Relaxed structures from a DFT study of Gd in place of Hf paired with a vacancy of O at the 180° domain wall on (010) in polar orthorhombic (Pca21) HfO2

They can include metastable forms and reference structures, such as a clean host or a free molecule. Learned potentials proposed many of the starting structures, and made any amorphous part.

The defect with the wall at one place (GdHf55O111, charge +1), relaxed in r2SCAN+rVV10:
167
Lattice="5.0433 5.2312 0 -5.0433 5.2312 0 0.0001 0.0002 35.0619" pbc="T T T"
O -1.199 1.365 0.231
O -3.721 6.478 0.232
O 1.322 6.478 0.232
O -1.199 6.596 0.231
Hf 0.095 2.795 1.145
Hf -2.427 5.05 1.145
Hf 2.617 5.051 1.146
Hf 0.095 8.026 1.145
O -3.079 3.282 2.103
O 1.964 3.282 2.103
O -0.557 4.566 2.103
O -0.557 9.797 2.103
O -0.552 1.956 2.882
O -3.072 5.894 2.883
O 1.971 5.894 2.882
O -0.552 7.187 2.882
Hf 0.096 0.181 3.82
Hf 0.096 5.412 3.821
Hf -2.425 7.671 3.821
Hf 2.618 7.671 3.821
O -1.179 3.86 4.78
O -3.701 3.994 4.779
O 1.343 3.995 4.779
O -1.18 9.091 4.778
O -1.171 1.238 5.205
O -1.171 6.469 5.207
O -3.693 6.617 5.206
O 1.35 6.617 5.205
Hf 0.079 2.792 6.132
Hf -2.443 5.065 6.134
Hf 2.6 5.065 6.131
Hf 0.079 8.024 6.132
O -3.132 3.311 7.126
O 1.912 3.311 7.127
O -0.61 4.548 7.129
O -0.61 9.781 7.123
O -0.602 1.946 7.86
O -3.119 5.913 7.864
O 1.916 5.92 7.86
O -0.602 7.181 7.866
Hf 0.07 0.177 8.807
Hf 0.072 5.419 8.806
Hf -2.45 7.685 8.811
Hf 2.593 7.676 8.806
O -1.205 3.858 9.798
O -3.729 3.999 9.794
O 1.316 4.021 9.785
O -1.21 9.089 9.79
O 1.331 1.397 10.196
O -1.185 6.463 10.214
O 3.853 6.461 10.189
O 1.336 6.634 10.212
Hf 0.058 2.792 11.115
Hf -2.464 5.061 11.117
Hf 2.571 5.084 11.137
Hf 0.053 8.021 11.138
O 1.879 3.327 12.115
O -0.665 9.77 12.126
O -3.185 3.337 12.172
O -0.666 4.532 12.188
O -0.656 1.952 12.813
O -3.142 5.938 12.827
O 1.873 5.935 12.901
O -0.602 7.173 12.888
Hf 0.09 0.181 13.757
Hf 0.054 5.397 13.831
Hf -2.476 7.682 13.775
Hf 2.594 7.693 13.832
O 1.341 3.966 14.774
O -1.201 9.088 14.813
O -3.73 4.033 14.864
O -1.199 3.827 14.973
O 1.246 1.478 15.11
O 3.846 6.395 15.057
O -1.259 6.404 15.19
O 1.329 6.656 15.325
Hf 2.617 5.056 16.03
Hf 0.036 2.758 16.249
Hf -2.556 5.121 16.206
Hf -0.043 7.979 16.195
O 1.106 4.287 17.258
O 3.677 3.97 17.388
O 1.341 8.855 17.411
O -1.275 1.58 17.497
O -3.395 6.589 17.539
O -1.327 4.236 17.582
O -0.585 6.801 17.765
Gd -4.926 5.318 18.784
Hf -2.304 2.731 18.882
Hf 0.129 5.191 18.877
Hf -2.193 7.664 18.944
O 1.595 4.039 19.844
O 1.39 6.664 19.814
O -0.941 3.777 19.964
O -3.466 4.079 19.994
O -0.979 8.92 20.008
O -1.079 6.388 20.22
O -3.537 6.664 20.238
O -1.153 1.314 20.272
Hf 0.263 2.72 21.31
Hf 2.83 5.026 21.264
Hf -2.291 5.096 21.336
Hf 0.323 7.939 21.264
O -2.953 3.266 22.23
O 2.064 3.291 22.24
O -0.452 4.532 22.224
O -0.425 9.76 22.221
O 1.967 5.951 22.846
O -0.528 7.14 22.925
O -0.494 1.905 22.986
O -3.045 5.91 22.989
Hf 0.163 5.396 23.94
Hf -4.878 5.386 23.975
Hf -2.356 7.667 23.964
Hf 2.696 7.652 23.961
O -3.66 3.843 24.861
O 1.381 3.86 24.855
O -1.143 3.971 24.855
O -1.143 9.2 24.86
O -1.115 1.227 25.32
O -1.106 6.467 25.303
O -3.633 6.59 25.325
O 1.417 6.575 25.283
Hf 0.111 8.01 26.249
Hf 0.107 2.789 26.25
Hf -2.413 5.039 26.251
Hf 2.626 5.034 26.259
O -1.776 3.263 27.186
O -4.299 4.559 27.184
O 0.746 4.559 27.188
O -1.772 8.492 27.186
O 0.734 1.937 27.967
O -1.782 5.893 27.963
O 3.257 5.889 27.97
O 0.746 7.16 27.956
Hf 0.076 0.165 28.927
Hf 0.076 5.397 28.931
Hf -2.447 7.662 28.929
Hf 2.6 7.662 28.93
O 1.331 3.849 29.857
O -1.191 3.982 29.857
O 1.331 9.078 29.855
O -1.191 9.213 29.856
O -1.185 1.363 30.294
O -3.707 6.467 30.292
O 1.335 6.469 30.292
O -1.185 6.595 30.291
Hf 0.063 2.787 31.236
Hf -2.459 5.045 31.237
Hf 2.585 5.046 31.237
Hf 0.062 8.019 31.236
O -1.814 3.272 32.182
O -4.337 4.564 32.181
O 0.706 4.564 32.181
O -1.814 8.503 32.182
O 0.708 1.947 32.964
O -1.815 5.891 32.964
O 3.228 5.89 32.965
O 0.708 7.179 32.964
Hf 0.057 0.177 33.913
Hf 0.058 5.408 33.912
Hf -2.464 7.663 33.913
Hf 2.579 7.663 33.913
O -1.171 3.863 34.834
O -3.692 3.98 34.833
O 1.351 3.98 34.833
O -1.171 9.094 34.834
